Relaxed surfaces of FeNi2 (Cmcm)

Miller indices refer to the conventional cell with roughly a = 7.5 Å, b = 4.3 Å, c = 4.1 Å. A slab's termination, or an adsorbate's site, needn't be the most stable one. Unless it was free, the lattice is the bulk crystal's, which may come from another functional.

A (001) slab (6 Fe and 12 Ni atoms, net moment 26 μB), relaxed in r2SCAN:
18
Lattice="4.3324 0 0 2.2306 3.714 0 0 0 24.3882" pbc="T T F"
Fe 2.898 2.534 7.044
Ni 2.876 0.032 7.147
Ni 5.055 1.265 7.147
Fe 3.688 1.138 9.127
Ni 1.527 2.415 9.105
Ni 3.706 3.649 9.105
Ni 2.85 0.042 11.169
Ni 5.06 1.292 11.169
Fe 2.867 2.589 11.178
Fe 3.696 1.125 13.21
Ni 1.503 2.422 13.219
Ni 3.713 3.672 13.219
Ni 2.857 0.065 15.283
Ni 5.036 1.299 15.283
Fe 2.875 2.576 15.261
Ni 1.508 2.449 17.241
Ni 3.687 3.682 17.241
Fe 3.664 1.18 17.345

A (010) slab (10 Fe and 20 Ni atoms, net moment 43.1 μB), relaxed in r2SCAN:
30
Lattice="4.0993 0 0 0 7.541 0 0 0 23.2708" pbc="T T F"
Fe 3.074 0 7.198
Ni 3.074 2.546 7.217
Ni 3.074 4.995 7.217
Fe 1.025 3.77 7.526
Ni 1.025 1.276 7.667
Ni 1.025 6.265 7.667
Ni 3.074 1.241 9.221
Ni 3.074 6.3 9.221
Fe 3.074 3.77 9.282
Fe 1.025 0 9.729
Ni 1.025 2.504 9.782
Ni 1.025 5.036 9.782
Ni 3.074 2.501 11.342
Ni 3.074 5.04 11.342
Fe 3.074 0 11.44
Fe 1.025 3.77 11.831
Ni 1.025 1.27 11.928
Ni 1.025 6.271 11.928
Ni 3.074 1.266 13.489
Fe 3.074 3.77 13.542
Ni 3.074 6.275 13.489
Fe 1.025 0 13.989
Ni 1.025 2.53 14.049
Ni 1.025 5.011 14.049
Ni 3.074 2.495 15.604
Ni 3.074 5.046 15.604
Fe 3.074 0 15.745
Ni 1.025 1.225 16.054
Fe 1.025 3.77 16.072
Ni 1.025 6.316 16.054

A (310) slab (10 Fe and 20 Ni atoms, net moment 44.1 μB), relaxed in r2SCAN:
30
Lattice="4.0993 0 0 0 7.4292 0 0 0 23.6576" pbc="T T F"
Ni 1.025 2.424 7.249
Fe 1.025 4.877 7.204
Ni 1.025 7.342 7.167
Ni 3.074 1.324 7.817
Ni 3.074 3.78 7.824
Fe 3.074 6.329 7.94
Fe 1.025 1.099 9.255
Ni 1.025 3.648 9.28
Ni 1.025 6.116 9.314
Ni 3.074 4.962 10.009
Ni 3.074 0.031 10.059
Fe 3.074 2.557 10.075
Ni 1.025 2.366 11.447
Fe 1.025 4.792 11.415
Ni 1.025 7.331 11.447
Ni 3.074 1.236 12.21
Ni 3.074 3.7 12.21
Fe 3.074 6.239 12.243
Fe 1.025 1.045 13.582
Ni 1.025 3.571 13.599
Ni 1.025 6.069 13.649
Ni 3.074 4.915 14.343
Fe 3.074 2.503 14.403
Ni 3.074 7.383 14.378
Fe 1.025 4.702 15.718
Ni 1.025 2.278 15.841
Ni 1.025 7.251 15.833
Ni 3.074 1.178 16.409
Ni 3.074 3.689 16.49
Fe 3.074 6.154 16.453

A (311) slab (12 Fe and 24 Ni atoms, net moment 52.8 μB), relaxed in r2SCAN:
36
Lattice="5.9644 0 0 -1.2907 5.7749 0 0 0 23.9958" pbc="T T F"
Fe 5.572 1.694 7.147
Ni 1.114 3.694 7.101
Ni 2.638 5.616 7.175
Ni 3.153 2.255 7.315
Fe 4.704 4.221 7.328
Ni 1.586 0.291 7.382
Ni 5.595 0.189 8.981
Ni 1.166 2.119 8.972
Fe 2.701 3.98 9.025
Fe 3.185 0.746 9.242
Ni 4.718 2.599 9.245
Ni 0.306 4.504 9.238
Fe 1.166 0.486 10.943
Ni 2.758 2.478 10.916
Ni 4.307 4.397 10.893
Fe 0.36 3.004 11.143
Ni 4.738 1.027 11.165
Ni 1.9 4.874 11.179
Ni 2.773 0.901 12.817
Ni -0.064 4.748 12.831
Fe 4.314 2.771 12.853
Ni 0.367 1.378 13.103
Ni 1.915 3.297 13.08
Fe 3.508 5.289 13.052
Ni 4.368 1.271 14.758
Ni -0.044 3.176 14.75
Fe 1.489 5.029 14.753
Fe 1.973 1.795 14.97
Ni 3.508 3.656 15.024
Ni -0.922 5.586 15.015
Ni 3.087 5.484 16.614
Fe -0.03 1.554 16.668
Ni 1.521 3.52 16.681
Ni 2.036 0.159 16.821
Fe -0.898 4.081 16.849
Ni 3.56 2.081 16.895
